Relaxed surfaces of Ge3AsTe6 (P21/m)

Miller indices refer to the conventional cell with roughly a = 12.7 Å, b = 4.1 Å, c = 13.1 Å, beta = 118.8°. A slab's termination, or an adsorbate's site, needn't be the most stable one. Unless it was free, the lattice is the bulk crystal's, which may come from another functional.

A (001) slab (2 As, 6 Ge and 12 Te atoms), relaxed in r2SCAN+rVV10:
20
Lattice="4.0619 0 0 0 12.6727 0 0 0 26.2382" pbc="T T F"
As 3.046 11.224 7.172
Te 1.015 0.262 7.742
Ge 3.046 2.091 9.288
Te 3.046 9.774 9.347
Te 1.015 3.856 9.55
Ge 1.015 11.343 10.542
Te 3.046 6.621 11.331
Te 3.046 0.809 11.628
Ge 1.015 4.978 12.273
Te 1.015 9.685 12.807
Te 3.046 2.988 13.431
Ge 3.046 7.695 13.966
Te 1.015 11.864 14.61
Te 1.015 6.052 14.907
Ge 3.046 1.33 15.696
Te 3.046 8.817 16.688
Te 1.015 2.899 16.891
Ge 1.015 10.581 16.95
Te 3.046 12.411 18.496
As 1.015 1.448 19.066

A (11-2) slab (8 As, 24 Ge and 48 Te atoms), relaxed in r2SCAN+rVV10 with the first 31 atoms held:
80
Lattice="13.3077 0 0 4.9462 12.6553 0 0 0 27.8216" pbc="T T F"
Ge 3.14 2.233 11.439
Te 13.994 3.845 12.117
Te 6.271 7.474 12.243
Te 13.266 7.768 12.213
Te 11.882 1.936 12.348
Te 9.775 5.217 12.281
Te 16.925 10.234 12.25
Te 9.677 9.574 12.379
Te 13.337 12.04 12.417
Te 7.023 12.334 12.386
Te 7.662 3.308 12.513
Ge 5.209 4.92 13.191
Ge 13.095 0.027 13.782
As 14.697 10.269 13.832
Te 2.99 6.462 13.99
Ge 11.052 7.407 14.007
Ge 9.364 1.535 14.053
Te 4.119 2.479 14.07
As 10.665 11.328 14.227
Ge 7.322 8.914 14.277
Ge 1.9 4.021 14.869
Te 12.754 5.633 15.547
Te 12.026 9.557 15.643
Te 8.535 7.005 15.711
Te 5.031 9.263 15.673
Te 15.685 12.022 15.68
Te 7.151 1.173 15.846
Te 0.837 1.467 15.816
Te 10.642 3.725 15.778
Te 8.437 11.363 15.809
Te 6.422 5.097 15.943
Ge 13.709 3.871 7.238
Te 4.359 2.076 7.397
Ge 16.782 10.14 7.391
Ge 10.193 5.578 7.466
Te 12.17 11.869 7.591
As 13.427 7.895 7.661
Te 1.893 2.046 8.645
Te 8.137 10.588 8.559
Te 8.993 1.059 8.671
Te 11.433 3.538 8.746
Te 7.82 5.637 8.703
Ge 9.865 12.497 8.682
Te 11.041 7.9 8.825
Te 4.821 8.222 8.762
Te 17.716 12.278 8.81
Te 14.645 5.899 8.862
Te 14.65 9.772 9.171
Ge 6.6 3.063 9.853
Ge 6.048 10.733 10.355
Te 4.397 4.654 10.579
Ge 12.39 5.548 10.552
As 16.237 8.152 10.596
Ge 15.696 12.554 10.667
Ge 8.582 7.137 10.821
As 11.949 9.628 10.99
Te 5.444 0.667 11.081
Ge 3.903 6.648 16.671
As 13.375 11.952 17.105
Ge 11.843 1.768 17.172
Te 14.967 8.216 17.386
Ge 7.99 3.391 17.548
Te 2.77 4.263 17.551
Ge 9.508 8.822 17.583
As 4.298 0.396 17.704
Ge 5.872 10.414 17.985
Ge 13.744 5.757 18.103
Te 6.998 12.624 18.987
Te 11.062 7.103 19.055
Te 10.838 11.532 19.147
Te 9.458 0.887 19.212
Te 12.702 3.091 19.348
Te 5.022 6.831 19.347
Te 7.214 8.602 19.329
Te 6.028 3.027 19.418
Te 17.128 10.814 19.492
Te 9.032 5.268 19.553
Ge 16.112 8.389 19.863
As 7.094 0.911 20.444
Ge 10.359 3.115 20.59

A (31-2) slab (8 As, 24 Ge and 48 Te atoms), relaxed in r2SCAN+rVV10 with the first 34 atoms held:
80
Lattice="13.5876 0 0 3.8862 14.6619 0 0 0 25.8275" pbc="T T F"
As 4.125 5.69 10.907
Te 16.109 11.311 10.939
Te 5.873 9.425 11.171
Ge 14.386 13.375 11.231
Te 0.795 0.466 11.302
Te 2.132 7.519 11.295
Ge 5.287 12.177 11.329
Te 7.813 0.198 11.633
Te 9.15 7.252 11.626
Ge 8.544 10.202 11.599
Ge 13.033 9.005 11.697
Te 7.958 12.954 11.757
As 5.82 2.027 12.021
Te 11.309 11.068 11.989
Te 2.97 3.691 12.196
Ge 14.201 5.266 12.658
Te 10.622 3.271 12.929
Te 11.696 7.019 12.899
Ge 8.117 5.024 13.17
Te 5.76 6.598 13.631
As 2.91 8.263 13.806
Te 14.895 13.883 13.838
Ge 9.285 1.285 14.131
Te 4.659 11.997 14.07
Ge 0.187 0.087 14.228
Te 13.168 3.038 14.202
Te 14.505 10.091 14.194
Te 6.599 2.771 14.533
Te 7.935 9.824 14.525
Ge 7.329 12.775 14.499
Ge 11.819 11.577 14.596
Te 2.857 0.865 14.657
As 4.606 4.6 14.921
Te 10.095 13.641 14.889
Te 4.038 13.191 7.076
Ge 11.05 0.06 7.531
Te 3.395 9.04 7.584
Te 7.537 10.611 7.594
Te 13.819 12.292 7.722
Te 8.447 1.316 7.818
Te 6.88 6.662 8.023
Te 10.023 4.771 8.08
As 5.642 3.426 8.265
Ge 16.172 11.412 8.329
Te 3.413 4.981 8.421
Ge 5.816 8.934 8.613
Te 6.347 12.849 8.624
Ge 9.473 7.27 8.839
Ge 14.328 6.594 9.049
Te 4.65 1.162 9.112
Te 12.517 8.505 9.109
As 10.796 14.341 9.149
Ge 1.869 2.893 9.797
Ge 9.375 2.941 9.935
Te 11.778 0.845 10.199
Te 13.198 4.433 10.19
Te 6.855 4.041 10.62
Te 1.876 6.249 15.208
Te 9.12 5.856 15.638
Te 10.54 9.444 15.628
Ge 12.943 7.349 15.892
Ge 6.861 7.397 16.031
Te 9.801 1.785 16.719
Te 4.08 9.128 16.715
As 15.408 10.61 16.678
Ge 7.99 3.696 16.779
Ge 12.845 3.02 16.989
Ge 2.914 1.356 17.214
Te 6.27 12.102 17.203
Te 5.317 5.309 17.407
Ge 10.032 13.54 17.498
As 3.088 6.864 17.562
Te 12.295 5.519 17.748
Te 1.85 3.628 17.805
Te 13.871 8.973 18.009
Te 12.385 12.659 18.105
Te 5.336 1.249 18.243
Te 5.08 14.341 18.234
Ge 11.268 10.23 18.297
Te 8.579 11.761 18.752

A (30-1) slab (6 As, 18 Ge and 36 Te atoms), relaxed in r2SCAN+rVV10 with the first 20 atoms held:
60
Lattice="4.0619 0 0 0 34.1707 0 0 0 25.7107" pbc="T T F"
Ge 1.015 1.619 11.329
Te 3.046 13.696 11.292
Te 3.046 27.442 11.449
Te 3.046 6.864 11.452
Te 3.046 20.138 11.782
Te 1.015 24.039 11.925
Ge 3.046 16.236 12.143
Ge 3.046 9.747 12.417
As 3.046 29.879 12.475
Te 3.046 2.89 12.813
Te 1.015 33.453 12.898
As 1.015 6.464 13.236
Ge 1.015 26.596 13.294
Ge 1.015 20.107 13.568
Te 3.046 12.304 13.786
Te 1.015 16.205 13.929
Te 1.015 8.901 14.262
Te 1.015 29.479 14.258
Ge 3.046 0.553 14.381
Te 1.015 22.647 14.419
Te 3.046 28.646 7.092
Te 3.046 1.216 7.237
Ge 1.015 23.777 7.24
Te 3.046 14.95 7.29
Te 3.046 7.368 7.387
Ge 3.046 4.034 7.475
Te 1.015 11.677 8.029
As 3.046 17.435 8.16
Ge 3.046 31.651 8.21
Te 1.015 21.479 8.695
Te 3.046 24.948 8.678
As 1.015 28.253 8.83
Ge 1.015 7.125 9.112
Ge 1.015 14.17 9.099
Te 1.015 4.136 9.306
Te 3.046 34.124 9.615
Te 1.015 17.342 9.947
Te 1.015 30.767 9.87
Te 1.015 9.967 10.158
Ge 3.046 22.592 10.303
Ge 1.015 13.751 15.408
Te 3.046 26.376 15.552
Te 3.046 5.576 15.84
Te 3.046 19.001 15.764
Te 1.015 2.219 16.095
Te 3.046 32.207 16.405
Ge 3.046 22.173 16.612
Ge 3.046 29.218 16.598
As 3.046 8.09 16.88
Te 1.015 11.395 17.032
Te 3.046 14.864 17.016
Ge 1.015 4.692 17.501
As 1.015 18.908 17.55
Te 3.046 24.666 17.682
Ge 1.015 32.309 18.236
Te 1.015 28.975 18.324
Te 1.015 21.393 18.421
Te 1.015 0.956 18.473
Ge 3.046 12.566 18.47
Te 1.015 7.697 18.618

A (210) slab (8 As, 24 Ge and 48 Te atoms), relaxed in r2SCAN+rVV10 with the first 28 atoms held:
80
Lattice="12.8093 0 0 6.1109 13.7568 0 0 0 26.9552" pbc="T T F"
Ge 7.816 11.283 11.095
Te 10.856 11.263 11.109
Te 1.664 0.58 11.377
Ge 4.342 0.563 11.389
Te 4.953 10.909 11.369
Te 4.748 6.973 11.732
Te 4.894 3.134 12.025
Te 14.027 13.022 12.339
Te 14.172 9.183 12.632
Ge 8.467 1.835 12.975
Te 11.145 1.819 12.987
Te 13.967 5.247 12.995
Te 8.064 4.892 13.255
Ge 11.104 4.872 13.269
Te 10.903 7.702 13.715
Ge 15.857 11.181 13.686
As 8.265 7.558 13.821
As 10.655 10.996 13.821
Te 8.017 10.852 13.927
Ge 15.873 7.373 13.956
Ge 7.816 13.682 14.373
Te 10.856 13.662 14.387
Te 17.762 13.307 14.647
Te 1.664 2.978 14.655
Ge 4.342 2.962 14.667
Te 4.748 9.371 15.01
Te 4.894 5.533 15.303
Te 7.916 1.663 15.617
Ge 3.52 6.347 6.969
Te 10.872 2.482 7.158
As 8.342 2.96 7.349
Te 8.238 5.632 7.292
Ge 3.114 2.495 7.534
As 10.807 5.965 7.668
Te 4.871 8.651 7.756
Te 10.9 8.674 7.873
Ge 7.812 8.836 7.927
Te 7.763 11.606 8.174
Te 4.847 4.438 8.399
Ge 10.372 11.8 8.37
Te 4.806 0.689 8.641
Te 14.388 6.63 8.891
Te 14.015 2.741 9.539
Te 17.165 12.964 9.527
Ge 14.465 12.969 9.72
Ge 11.045 2.199 9.873
Ge 16.185 8.445 9.927
Te 14.094 10.258 9.896
Te 8.104 2.498 10.006
Te 10.943 5.333 10.273
As 10.654 8.568 10.54
As 8.286 5.158 10.576
Ge 3.074 4.866 10.669
Te 7.984 8.418 10.653
Te 13.671 10.949 15.571
Te 11.228 4.501 16.018
Ge 8.534 4.262 16.361
Ge 10.856 7.249 16.575
Te 8.02 7.297 16.611
Te 14.136 7.818 16.682
Te 10.649 10.287 16.822
Te 11.483 1.165 16.935
Ge 14.415 12.963 17.056
As 10.446 13.539 17.122
Te 7.85 13.19 17.186
Ge 16.251 9.446 17.348
As 8.045 10.363 17.395
Ge 1.672 2.927 17.471
Te 4.325 2.314 17.844
Te 16.817 12.218 17.897
Ge 4.706 5.479 18.015
Te 14.821 5.558 18.285
Te 5.046 8.01 18.852
Te 8.524 3.814 18.95
Ge 8.445 6.465 19.28
Ge 10.936 9.546 19.336
Te 11.125 6.91 19.408
Te 13.027 13.12 19.355
Te 8.53 10.261 19.999
Te 13.184 10.549 20.212

A (11-2) slab (8 As, 24 Ge and 48 Te atoms), relaxed in r2SCAN+rVV10 with the first 32 atoms held:
80
Lattice="13.3077 0 0 4.9462 12.6553 0 0 0 28.0253" pbc="T T F"
Ge 3.14 2.233 11.422
Te 13.994 3.845 12.1
Te 6.271 7.474 12.226
Te 13.266 7.768 12.196
Te 16.925 10.234 12.233
Te 11.882 1.936 12.331
Te 9.775 5.217 12.264
Te 9.677 9.574 12.362
Te 13.337 12.04 12.4
Te 7.023 12.334 12.369
Te 7.662 3.308 12.496
Ge 5.209 4.92 13.174
Ge 13.095 0.027 13.765
As 14.697 10.269 13.815
Ge 9.364 1.535 14.036
Te 2.99 6.462 13.973
Ge 11.052 7.407 13.99
Te 4.119 2.479 14.053
As 10.665 11.328 14.21
Ge 7.322 8.914 14.26
Ge 1.9 4.021 14.852
Te 12.754 5.633 15.53
Te 12.026 9.557 15.626
Te 8.535 7.005 15.694
Te 5.031 9.263 15.656
Te 15.685 12.022 15.663
Te 7.151 1.173 15.829
Te 0.837 1.467 15.799
Te 10.642 3.725 15.761
Te 8.437 11.363 15.792
Te 6.422 5.097 15.926
Ge 3.969 6.709 16.604
Ge 13.453 3.959 7.26
Ge 10.062 5.681 7.48
As 13.401 7.963 7.641
Te 12.149 11.823 7.718
Ge 4.822 0.322 8.389
Te 8.923 1.141 8.642
Te 1.735 2.132 8.555
Te 8.396 10.668 8.649
Te 13.044 0.197 8.661
Te 7.702 5.774 8.723
Te 11.219 3.662 8.81
Te 14.588 5.937 8.828
Te 11.017 7.964 8.824
Te 14.654 9.896 9.004
Te 5.207 8.939 9.095
Ge 6.649 3.049 9.937
Ge 6.258 11.23 9.999
As 16.323 8.383 10.421
Te 4.354 4.622 10.508
Ge 12.391 5.568 10.571
Ge 15.593 12.614 10.571
Ge 8.579 7.164 10.84
As 11.99 9.626 10.922
Te 5.439 0.699 10.992
Te 14.977 8.242 17.034
As 13.373 11.971 17.104
Ge 11.837 1.777 17.185
Ge 8.026 3.374 17.455
Te 2.754 4.32 17.517
Ge 9.77 8.982 17.455
As 4.093 0.559 17.604
Ge 5.797 10.367 18.026
Ge 13.767 5.892 18.088
Te 1.901 0.003 18.93
Te 10.708 11.701 19.021
Te 9.4 0.978 19.202
Te 5.828 3.005 19.197
Te 9.198 5.279 19.215
Te 12.714 3.167 19.302
Te 11.493 7.8 19.383
Te 7.373 8.745 19.364
Te 16.966 10.929 19.376
Te 5.373 6.809 19.47
Ge 15.594 8.62 19.636
Te 13.214 9.774 20.307
As 7.015 0.979 20.385
Ge 10.354 3.26 20.546
Ge 6.963 4.983 20.765

A (310) slab (8 As, 24 Ge and 48 Te atoms), relaxed in r2SCAN+rVV10 with the first 38 atoms held:
80
Lattice="12.8093 0 0 6.1109 16.4847 0 0 0 24.7605" pbc="T T F"
Te 7.775 14.216 10.347
Ge 10.453 14.202 10.362
Te 4.894 0.363 10.474
Ge 15.857 8.58 10.502
As 10.655 8.426 10.671
Ge 7.816 11.168 10.677
Te 10.856 11.151 10.696
Te 8.017 8.306 10.803
Te 1.158 2.627 11.005
Te 4.953 10.855 11.02
Te 10.903 5.177 11.222
Te 8.064 2.331 11.329
Ge 11.104 2.315 11.348
As 8.265 5.056 11.354
Ge 3.064 4.902 11.523
Te 14.027 13.119 11.551
Ge 14.578 15.764 11.663
Te 17.256 15.751 11.678
Te 4.748 7.07 12.159
Te 14.172 9.415 12.601
Te 1.664 0.734 13.082
Ge 4.342 0.72 13.097
Te 4.894 3.366 13.209
Ge 15.857 11.583 13.237
As 10.655 11.428 13.407
Ge 7.816 14.17 13.413
Te 10.856 14.154 13.431
Te 8.017 11.308 13.539
Te 13.967 5.63 13.74
Te 17.762 13.858 13.756
Te 10.903 8.179 13.957
Te 8.064 5.334 14.065
Ge 11.104 5.317 14.083
As 8.265 8.059 14.089
Ge 3.064 7.904 14.259
Te 14.027 16.121 14.287
Ge 8.467 2.282 14.399
Te 11.145 2.269 14.414
Te 1.782 1.296 7.011
Te 6.395 15.546 7.476
Ge 3.151 5.924 7.753
Te 11.264 14.006 7.818
Ge 11.347 11.387 7.936
Te 14.703 15.28 7.936
Te 10.809 8.17 8.033
Te 13.963 10.88 7.998
Te 7.712 11.024 7.967
Te 8.204 5.093 8.122
Te 4.656 8.179 8.132
Ge 7.47 8.352 8.091
Te 10.848 2.284 8.222
As 10.77 5.525 8.455
As 8.29 2.455 8.579
Te 4.69 12.423 8.76
Ge 17.019 16.19 8.907
Ge 14.971 12.966 9.113
Te 4.655 4.067 9.167
Ge 3.029 1.945 9.26
Te 14.194 6.5 9.777
Te 4.726 9.985 14.983
Ge 15.891 14.539 15.5
Ge 3.949 3.519 15.647
Te 14.265 12.417 15.594
Ge 1.901 0.294 15.853
Te 14.23 4.061 16
As 10.63 14.03 16.182
As 8.15 10.96 16.305
Te 8.072 14.2 16.538
Te 14.264 8.306 16.629
Te 10.716 11.391 16.638
Ge 11.451 8.133 16.669
Te 8.111 8.314 16.727
Te 4.217 1.204 16.825
Ge 7.573 5.098 16.824
Te 11.208 5.461 16.794
Te 4.958 5.605 16.763
Te 7.656 2.479 16.943
Ge 15.769 10.561 17.008
Te 12.525 0.938 17.284
Te 17.138 15.189 17.75

A (31-3) slab (8 As, 24 Ge and 48 Te atoms), relaxed in r2SCAN+rVV10 with the first 36 atoms held:
80
Lattice="12.9662 0 0 -6.3489 16.3945 0 0 0 26.3571" pbc="T T F"
Ge 2.282 6.246 11.112
As 0.704 14.476 11.075
Ge 10.097 0.58 11.334
Te 1.112 8.658 11.467
Te 4.703 0.346 11.595
Te -4.561 14.014 11.589
Te -1.764 11.214 11.663
Ge -1.786 8.398 11.756
Ge 8.404 11.016 11.884
Te 8.263 2.673 12.045
Te 8.381 8.199 11.977
Te -1.787 5.4 12.051
Te 5.506 10.755 12.173
Ge 2.869 2.439 12.306
Ge 4.335 13.168 12.528
As 5.913 4.938 12.565
Te 0.881 4.719 12.808
Te 4.461 7.19 13.098
Te 2.157 15.242 13.259
Te 12.085 1.32 13.549
As 7.053 1.1 13.792
Ge 2.282 9.265 13.829
Ge 10.097 3.6 14.052
Te 1.112 11.677 14.184
Te 1.787 0.638 14.306
Te 4.703 3.365 14.312
Te -1.764 14.234 14.38
Ge -1.786 11.417 14.473
Ge -4.563 14.035 14.601
Te 8.381 11.218 14.694
Te 8.263 5.692 14.762
Te -1.787 8.419 14.769
Te 5.506 13.775 14.89
Ge 2.869 5.458 15.023
Ge 4.335 16.187 15.245
As 5.913 7.957 15.282
As -0.188 15.494 7.448
Te 4.682 1.301 7.62
Te 9.269 8.829 7.981
Te 5.866 11.739 8.102
Ge 2.354 3.403 8.557
Te 1.07 5.705 8.792
Ge 3.733 13.717 8.767
Te -1.502 13.799 8.859
Te 8.539 11.292 8.952
Te 8.157 4.94 9.135
Te 5.191 7.77 9.131
Te 11.178 2.306 9.25
Te 1.842 16.047 9.246
Ge 10.964 5.024 9.343
Ge 7.71 7.447 9.566
Ge 4.384 10.252 9.794
Ge -3.317 15.62 9.768
Te 0.896 1.639 9.943
As 5.862 2.018 9.855
Te 4.38 4.244 10.279
Te 2.074 12.275 10.362
Te 5.401 14.809 10.599
Te 1.216 7.624 15.758
Te 4.543 10.157 15.995
Te 8.586 1.794 16.078
Te -0.896 4.4 16.415
As 7.104 4.02 16.502
Ge 9.934 6.813 16.589
Ge 2.233 12.181 16.564
Ge -1.093 14.986 16.792
Ge 2.002 1.014 17.014
Te 1.788 3.732 17.107
Te 4.775 6.386 17.111
Te 4.809 1.099 17.222
Te 1.426 14.663 17.226
Te -1.921 11.141 17.405
Te 8.119 8.634 17.498
Te 11.896 0.334 17.565
Ge 2.884 8.715 17.591
Ge 10.612 2.635 17.8
Te 0.751 10.694 18.256
Te -2.652 13.604 18.376
Te 8.284 4.738 18.737
As 6.806 6.939 18.909

A (10-2) slab (4 As, 12 Ge and 24 Te atoms), relaxed in r2SCAN+rVV10 with the first 18 atoms held:
40
Lattice="4.0619 0 0 0 22.2118 0 0 0 24.6028" pbc="T T F"
Ge 3.046 11.435 10.239
As 3.046 15.558 10.332
Te 1.015 18.159 10.511
Te 1.015 0.27 10.639
Te 1.015 13.747 10.58
Ge 3.046 20.184 10.658
Te 3.046 6.478 10.775
Te 1.015 9.751 10.835
Te 1.015 3.093 11.07
Te 3.046 19.796 13.532
Te 3.046 13.138 13.768
Te 1.015 16.411 13.827
Ge 1.015 2.705 13.945
Te 3.046 0.408 13.964
Te 3.046 9.143 14.022
Te 3.046 4.73 14.092
As 1.015 7.331 14.271
Ge 1.015 11.454 14.364
Te 3.046 8.401 7.218
Te 3.046 1.894 7.329
Te 1.015 5.191 7.433
Te 3.046 20.101 7.528
Te 3.046 11.219 7.561
Te 3.046 15.603 7.724
Ge 1.015 13.527 7.813
As 1.015 18.305 7.872
Ge 1.015 0.223 7.953
Ge 1.015 7.453 9.025
Ge 3.046 4.22 9.087
Ge 1.015 18.669 15.516
Ge 3.046 15.436 15.578
Ge 3.046 0.455 16.65
As 3.046 4.584 16.73
Ge 3.046 9.363 16.79
Te 1.015 7.286 16.878
Te 1.015 11.671 17.042
Te 1.015 2.788 17.075
Te 3.046 17.698 17.17
Te 1.015 20.995 17.274
Te 1.015 14.489 17.385

A (112) slab (8 As, 24 Ge and 48 Te atoms), relaxed in r2SCAN+rVV10 with the first 31 atoms held:
80
Lattice="13.3077 0 0 -3.4024 14.7816 0 0 0 25.9929" pbc="T T F"
Te 9.991 4.035 10.896
As 6.349 6.118 11.145
Te 3.677 4.173 11.158
Ge 1.464 2.373 11.49
Ge 0.977 12.577 11.605
Te 9.719 11.622 11.668
Te 12.254 0.641 11.752
Ge 4.286 14.469 11.815
Ge 7.201 9.891 11.93
As 2.317 6.146 12.275
Te 4.988 8.091 12.262
Te -1.325 8.229 12.523
Te 1.956 10.227 12.813
Te 0.089 4.69 12.896
Ge 11.041 2.683 12.99
Te 5.5 11.98 13.003
Ge 9.692 7.063 13.366
Te -1.476 12.547 13.353
Te 7.337 5.056 13.46
Te 2.067 14.301 13.544
Te 8.751 1.517 13.833
Te 2.437 1.655 14.094
As 5.109 3.601 14.081
Ge -3.178 14.637 14.426
Ge -0.263 10.059 14.541
Te 8.479 9.105 14.605
Te 7.612 12.905 14.688
Ge 3.046 11.951 14.751
Ge 5.962 7.373 14.867
As 1.077 3.628 15.212
Te 3.748 5.574 15.198
Te 10.786 4.91 7.108
Te 10.026 10.728 7.144
Te 4.498 3.029 7.371
Te 8.058 4.568 7.442
Ge -0.947 12.076 7.419
Te 10.032 0.88 7.975
As 7.378 8.425 8.24
Te 5.05 7.049 8.36
Ge 5.211 0.713 8.526
Ge 2.811 4.697 8.62
Te -2.231 14.233 8.558
Te 0.48 3.18 8.958
Ge 8.923 12.245 8.974
Ge 8.595 2.697 9.127
Te 6.464 10.648 9.196
Ge 12.04 5.232 9.514
Te -0.1 10.708 9.611
As 3.743 8.741 9.877
Te 1.431 7.371 10.121
Te 3.337 12.604 10.089
Te 6.649 14.119 10.245
Te 3.167 0.265 10.329
Ge 10.917 9.521 10.408
Te 8.57 7.547 10.488
Te 6.553 1.957 10.58
Te 10.784 5.66 15.367
Te 0.999 7.715 15.694
Te 12.16 2.193 15.9
Ge 9.833 0.233 15.954
Te 4.333 9.544 15.97
Te 5.926 2.586 16.431
As 3.599 1.004 16.503
Te 0.993 11.689 16.603
Ge 8.788 4.468 16.748
Te 4.16 13.847 16.733
Ge -1.318 7.426 16.937
Te 10.705 9.687 16.873
Te -2.284 13.764 16.977
Ge 8.507 11.871 17.16
Te 7.034 6.494 17.323
Ge 4.848 4.858 17.646
Ge 2.063 9.41 17.59
Te 6.179 10.287 17.914
As 0.035 1.094 18.05
Te 2.276 2.608 18.055
Te -0.774 5.652 18.778
Ge 5.065 12.577 18.951
Te 7.604 13.534 19.01
Te 10.028 4.659 19.159

A (110) slab (6 As, 18 Ge and 36 Te atoms), relaxed in r2SCAN+rVV10 with the first 20 atoms held:
60
Lattice="12.8093 0 0 6.1109 11.8217 0 0 0 25.3041" pbc="T T F"
Ge 8.467 1.089 10.945
Te 11.145 1.07 10.952
Te 4.748 6.369 11.175
Ge 7.816 10.688 11.758
Te 10.856 10.665 11.766
Te 13.967 4.361 11.91
Te 17.762 10.252 11.917
Te 8.064 3.948 12.061
Ge 11.104 3.925 12.069
Te 14.172 8.244 12.652
Te 1.664 1.721 12.876
Ge 4.342 1.702 12.883
As 8.265 6.353 13.344
Te 10.903 6.521 13.283
Te 7.916 0.191 13.436
Ge 15.873 6.138 13.423
Te 4.894 3.996 14.206
Ge 15.857 9.871 14.219
As 10.655 9.656 14.298
Te 8.017 9.488 14.359
Te 16.906 11.573 6.904
Ge 8.106 0.033 7.252
Te 5.946 5.958 7.354
Te 4.8 8.634 7.777
Te 10.796 9.158 7.784
Te 8.803 2.668 7.926
Te 14.875 5.026 7.921
Ge 7.592 9.016 8.03
Ge 11.42 1.974 8.311
Ge 4.377 4.808 9.103
Te 7.653 11.6 9.07
Ge 10.336 11.499 9.184
Te 10.782 5.41 9.262
As 8.23 4.913 9.535
Te 13.987 10.671 9.638
Te 13.88 6.691 9.883
Te 4.957 2.393 9.961
As 10.626 8.029 10.145
Ge 16.032 8.529 10.298
Te 7.961 7.929 10.533
Te 11.093 2.811 14.671
Te 4.88 7.75 14.727
Ge 8.424 2.408 14.914
Te 4.747 0.238 15.508
Ge 1.74 0.442 15.616
Te 14.071 5.675 15.681
Te 17.888 11.425 15.669
Ge 10.816 5.33 15.8
Te 8.008 5.546 15.897
Ge 16.018 7.21 16.731
Ge 4.515 3.357 16.826
As 7.993 8.236 16.824
Te 1.809 3.207 16.873
Te 14.691 9.479 16.978
Te 10.554 8.297 17.27
Te 8.355 1.369 17.365
Ge 16.423 11.435 17.931
As 10.476 10.89 17.98
Te 4.621 5.709 18.239
Te 7.94 11.081 18.178

A (31-1) slab (8 As, 24 Ge and 48 Te atoms), relaxed in r2SCAN+rVV10 with the first 26 atoms held:
80
Lattice="13.4379 0 0 -3.9295 14.7878 0 0 0 25.8413" pbc="T T F"
Te 0.992 3.726 10.711
Ge 3.212 5.412 11.128
Te 5.642 7.172 11.39
Te -3.747 14.73 11.544
Ge 2.613 1.703 11.806
Te 4.833 3.389 12.224
Ge 10.891 0.166 12.5
As 11.692 6.278 12.46
Te 6.387 11.942 12.555
Te 11.314 3.001 12.665
Te -0.941 8.881 12.667
Ge -0.711 11.969 12.692
Te 2.695 10.047 12.944
Te 0.428 14.413 12.898
Ge 3.834 12.492 13.15
Te 7.994 0.791 13.174
Te 9.177 6.671 13.177
Ge 9.599 9.507 13.341
Te -3.264 12.519 13.286
As 8.799 3.394 13.381
Te 2.22 6.284 13.618
Ge 4.44 7.97 14.035
Te 6.87 9.73 14.297
Te 1.41 2.5 14.451
Ge 3.841 4.261 14.713
Te 6.06 5.946 15.13
Te 3.39 10.604 6.725
Te 2.789 4.185 6.77
Te 7.441 1.635 7.24
Te 8.398 6.22 7.198
Te -0.226 1.239 7.535
Ge 3.604 8.059 7.762
As 4.274 12.747 7.803
Ge 7.14 4.089 8.015
Ge 1.747 2.531 8.473
Te 4.68 5.078 8.534
Te 8.416 11.968 8.547
Ge -2.839 14.008 9.03
Te 3.553 0.856 9.275
Te 1.608 7.694 9.642
Te 10.212 0.405 9.73
Te 5.142 9.283 9.662
Ge 6.005 12.449 9.666
As 7.6 0.936 9.817
Te 11.377 6.191 9.803
Ge 8.628 6.824 9.816
Te 2.665 13.251 9.806
Te -0.849 11.861 10.009
As 10.626 3.593 10.102
Ge -1.685 9.334 10.071
Te 8.952 9.698 10.157
Ge 2.549 10.12 10.262
Te 8.002 4.101 10.542
Te -0.949 5.572 15.299
Ge 0.575 14.34 15.579
As 9.864 6.079 15.739
Te 7.609 14.762 15.684
Ge 8.738 0.338 15.77
Te 3.972 12.599 15.832
Ge 11.863 2.849 16.026
Te 9.113 3.481 16.039
As -0.547 8.737 16.025
Te 0.458 11.209 16.036
Te 10.279 9.267 16.111
Te 1.91 0.389 16.179
Te 5.445 1.978 16.199
Ge -2.882 12.011 16.175
Te 3.499 8.817 16.566
Ge 5.962 10.453 16.811
Te 2.373 4.594 17.307
Te 8.146 12.492 17.294
Ge 5.306 7.141 17.368
Ge -0.087 5.584 17.826
As -1.15 11.713 18.038
Ge 3.449 1.613 18.079
Te 7.279 8.434 18.306
Te 12.093 3.453 18.643
Te -0.388 8.037 18.601
Te 4.263 5.487 19.071
Te -0.267 13.856 19.116

A (001) slab with AsGeTe2 beyond the crystal's formula (4 As, 10 Ge and 20 Te atoms), relaxed in r2SCAN+rVV10:
34
Lattice="4.0619 0 0 0 12.6727 0 0 0 33.7637" pbc="T T F"
Te 1.015 5.437 7.318
Ge 3.046 6.999 8.34
Te 3.046 2.15 8.944
Ge 1.015 3.801 9.492
Te 1.015 9.245 9.663
Te 3.046 5.844 10.838
As 3.046 11.112 10.889
As 1.015 7.568 11.609
Te 1.015 0.224 11.701
Ge 3.046 2.131 13.009
Te 3.046 9.749 13.152
Te 1.015 3.908 13.397
Ge 1.015 11.513 14.148
Te 3.046 6.673 15.124
Te 3.046 0.855 15.401
Ge 1.015 4.92 16.061
Te 1.015 9.604 16.638
Te 3.046 3.068 17.125
Ge 3.046 7.752 17.703
Te 1.015 11.818 18.363
Te 1.015 6 18.64
Ge 3.046 1.16 19.616
Te 3.046 8.765 20.367
Te 1.015 2.923 20.612
Ge 1.015 10.542 20.755
Te 3.046 12.449 22.063
As 3.046 5.105 22.155
As 1.015 1.561 22.875
Te 1.015 6.828 22.925
Te 3.046 3.428 24.101
Ge 3.046 8.872 24.271
Te 1.015 10.523 24.82
Ge 1.015 5.673 25.424
Te 3.046 7.236 26.446
